Relaxed structures: F-43m CdTe(110) on Cc Cu2GeSe3(010)

3 cells of CdTe(110) on 2 of Cu2GeSe3(010), with [1-1-2] along [101]; the film is strained by −1.6% and −2.5% in the plane and +2.0% along its normal. The learned potential PET-MAD placed the film on the substrate, for up to three pairs of terminations. DFT then relaxed up to 6 Å on each side of the interface, with the rest of the substrate held and the rest of the film rigid, and the same atoms of each slab alone.

The interface (30 Cd, 32 Cu, 16 Ge, 48 Se and 30 Te atoms), relaxed in r2SCAN+rVV10:
156
Lattice="-4.5255 6.4211 0 -8.9833 -6.4211 0 0 0 60.48" pbc="T T F"
Se -9.167 0.842 7.447
Se -2.412 0.841 7.447
Se -6.918 -2.438 7.542
Se -4.689 3.983 7.542
Ge -4.931 -3.416 8.212
Ge -2.702 3.005 8.212
Cu -7.264 -0.235 8.339
Cu -0.509 -0.234 8.339
Cu -10.108 0.118 9.541
Cu -3.354 0.118 9.541
Cu -7.948 -3.128 9.618
Se -10.214 -2.309 9.65
Se -3.46 -2.309 9.65
Cu -5.719 3.293 9.618
Se -7.903 -5.548 9.686
Se -5.674 0.874 9.686
Cu -4.514 -3.216 11.613
Se -6.797 -2.346 11.611
Ge -6.862 0.155 11.587
Ge -0.108 0.155 11.587
Se -9.137 0.816 11.627
Se -2.382 0.816 11.627
Cu -2.285 3.204 11.613
Se -4.568 4.075 11.611
Se -7.89 -5.561 13.616
Ge -7.999 -3.069 13.641
Se -10.265 -2.385 13.615
Se -3.511 -2.385 13.615
Cu -10.145 0 13.624
Cu -3.391 0 13.624
Se -5.661 0.86 13.616
Ge -5.77 3.352 13.641
Cu -6.842 0.034 15.531
Cu -0.087 0.034 15.531
Cu -4.579 -3.177 15.598
Se -6.814 -2.346 15.558
Se -9.077 0.865 15.57
Se -2.323 0.865 15.57
Cu -2.35 3.244 15.598
Se -4.586 4.075 15.558
Se -8.003 -5.595 17.514
Cu -7.882 -3.21 17.504
Se -10.152 -2.351 17.512
Se -3.398 -2.351 17.512
Ge -10.262 0.141 17.488
Ge -3.507 0.141 17.488
Se -5.774 0.826 17.514
Cu -5.654 3.211 17.504
Ge -4.622 -3.069 19.532
Se -6.888 -2.385 19.506
Cu -6.768 0 19.516
Cu -0.014 0 19.516
Se -9.038 0.86 19.508
Se -2.284 0.86 19.508
Ge -2.393 3.352 19.532
Se -4.659 4.036 19.506
Se -10.192 -2.346 21.45
Se -3.437 -2.346 21.45
Cu -10.219 0.034 21.422
Cu -3.464 0.034 21.422
Se -7.929 -5.556 21.462
Cu -7.956 -3.177 21.49
Se -5.7 0.865 21.462
Cu -5.727 3.244 21.49
Cu -4.505 -3.21 23.396
Se -6.775 -2.351 23.404
Ge -6.884 0.141 23.379
Ge -0.13 0.141 23.379
Se -9.151 0.826 23.405
Se -2.397 0.826 23.405
Cu -2.276 3.211 23.396
Se -4.546 4.07 23.404
Se -10.206 -2.333 25.322
Se -7.863 -5.571 25.371
Se -3.534 -2.399 25.427
Cu -3.454 -0.029 25.364
Se -5.701 0.822 25.441
Ge -5.784 3.318 25.418
Ge -7.952 -3.068 25.465
Cu -10.099 0.045 25.455
Cu -0.245 -0.001 27.127
Cu -2.349 3.188 27.188
Se -2.426 0.827 27.324
Se -4.541 4.073 27.298
Se -6.794 -2.349 27.428
Cu -6.879 0.03 27.425
Se -9.08 0.911 27.412
Cu -4.523 -3.133 27.491
Se -8.136 -5.71 29.061
Cu -8.21 -3.317 29.128
Se -10.335 -2.294 29.091
Cu -5.574 3.073 29.174
Se -3.2 -2.287 29.304
Ge -10.355 0.073 29.291
Se -5.628 0.666 29.399
Ge -3.211 0.282 29.575
Cd -1.908 1.823 31.538
Te -4.061 3.655 31.45
Cd -10.578 1.27 31.647
Te -8.293 -3.404 31.721
Te -8.494 3.271 31.711
Cd -6.051 1.777 31.895
Cd -8.386 -1.695 33.907
Te -1.65 0.216 33.927
Te -6.188 0.045 34.039
Cd -4.005 4.843 33.972
Cd -3.832 -1.452 34.07
Te -10.617 -0.034 34.099
Te -8.393 -3.112 36.341
Cd -10.667 1.642 36.341
Cd -6.164 1.642 36.341
Cd -1.661 1.642 36.341
Te -8.416 3.308 36.341
Te -3.913 3.308 36.341
Cd -8.404 -1.569 38.696
Cd -3.901 -1.569 38.696
Te -10.656 0.098 38.696
Te -6.153 0.098 38.696
Te -1.65 0.098 38.696
Cd -3.924 4.852 38.696
Te -8.393 -3.112 41.05
Cd -10.667 1.642 41.05
Cd -6.164 1.642 41.05
Cd -1.661 1.642 41.05
Te -8.416 3.308 41.05
Te -3.913 3.308 41.05
Cd -8.404 -1.569 43.405
Cd -3.901 -1.569 43.405
Te -10.656 0.098 43.405
Te -6.153 0.098 43.405
Te -1.65 0.098 43.405
Cd -3.924 4.852 43.405
Te -8.393 -3.112 45.76
Cd -10.667 1.642 45.76
Cd -6.164 1.642 45.76
Cd -1.661 1.642 45.76
Te -8.416 3.308 45.76
Te -3.913 3.308 45.76
Cd -8.404 -1.569 48.115
Cd -3.901 -1.569 48.115
Te -10.656 0.098 48.115
Te -6.153 0.098 48.115
Te -1.65 0.098 48.115
Cd -3.924 4.852 48.115
Te -8.399 -3.179 50.401
Te -8.422 3.242 50.401
Te -3.919 3.242 50.401
Cd -10.67 1.555 50.56
Cd -6.167 1.555 50.56
Cd -1.664 1.555 50.56
Cd -8.415 -1.098 52.203
Cd -3.912 -1.098 52.203
Cd -3.935 5.323 52.203
Te -10.664 0.257 53.045
Te -6.161 0.257 53.045
Te -1.659 0.257 53.045

The strained slab of F-43m CdTe(110) alone (30 Cd and 30 Te atoms), relaxed in r2SCAN+rVV10:
60
Lattice="-4.5255 6.4211 0 -8.9833 -6.4211 0 0 0 35.84" pbc="T T F"
Te -8.385 -2.952 7.103
Te -8.408 3.469 7.104
Te -3.905 3.468 7.103
Cd -6.136 -4.303 7.942
Cd -6.159 2.118 7.942
Cd -1.655 2.118 7.942
Cd -8.39 -1.655 9.585
Cd -3.888 -1.655 9.585
Cd -3.91 4.766 9.585
Te -10.644 0.032 9.744
Te -6.142 0.033 9.744
Te -1.639 0.033 9.744
Te -8.376 -3.108 12.033
Cd -10.649 1.647 12.033
Cd -6.146 1.647 12.033
Cd -1.643 1.647 12.033
Te -8.399 3.313 12.033
Te -3.896 3.313 12.033
Cd -8.386 -1.564 14.388
Cd -3.883 -1.564 14.388
Te -10.639 0.103 14.388
Te -6.136 0.103 14.388
Te -1.633 0.103 14.388
Cd -3.906 4.857 14.388
Te -8.376 -3.108 16.743
Cd -10.649 1.647 16.742
Cd -6.146 1.647 16.742
Cd -1.643 1.647 16.742
Te -8.399 3.313 16.743
Te -3.896 3.313 16.743
Cd -8.386 -1.564 19.097
Cd -3.883 -1.564 19.097
Te -10.639 0.103 19.097
Te -6.136 0.103 19.097
Te -1.633 0.103 19.097
Cd -3.906 4.857 19.097
Te -8.376 -3.108 21.452
Cd -10.649 1.647 21.452
Cd -6.146 1.647 21.452
Cd -1.643 1.647 21.452
Te -8.399 3.313 21.452
Te -3.896 3.313 21.452
Cd -8.386 -1.564 23.807
Cd -3.883 -1.564 23.807
Te -10.639 0.103 23.807
Te -6.136 0.103 23.807
Te -1.633 0.103 23.807
Cd -3.906 4.857 23.807
Te -8.381 -3.174 26.093
Te -8.404 3.247 26.093
Te -3.901 3.247 26.093
Cd -10.653 1.56 26.252
Cd -6.15 1.56 26.252
Cd -1.647 1.56 26.252
Cd -8.398 -1.093 27.895
Cd -3.895 -1.093 27.895
Cd -3.917 5.328 27.895
Te -10.647 0.262 28.737
Te -6.144 0.262 28.737
Te -1.641 0.262 28.737
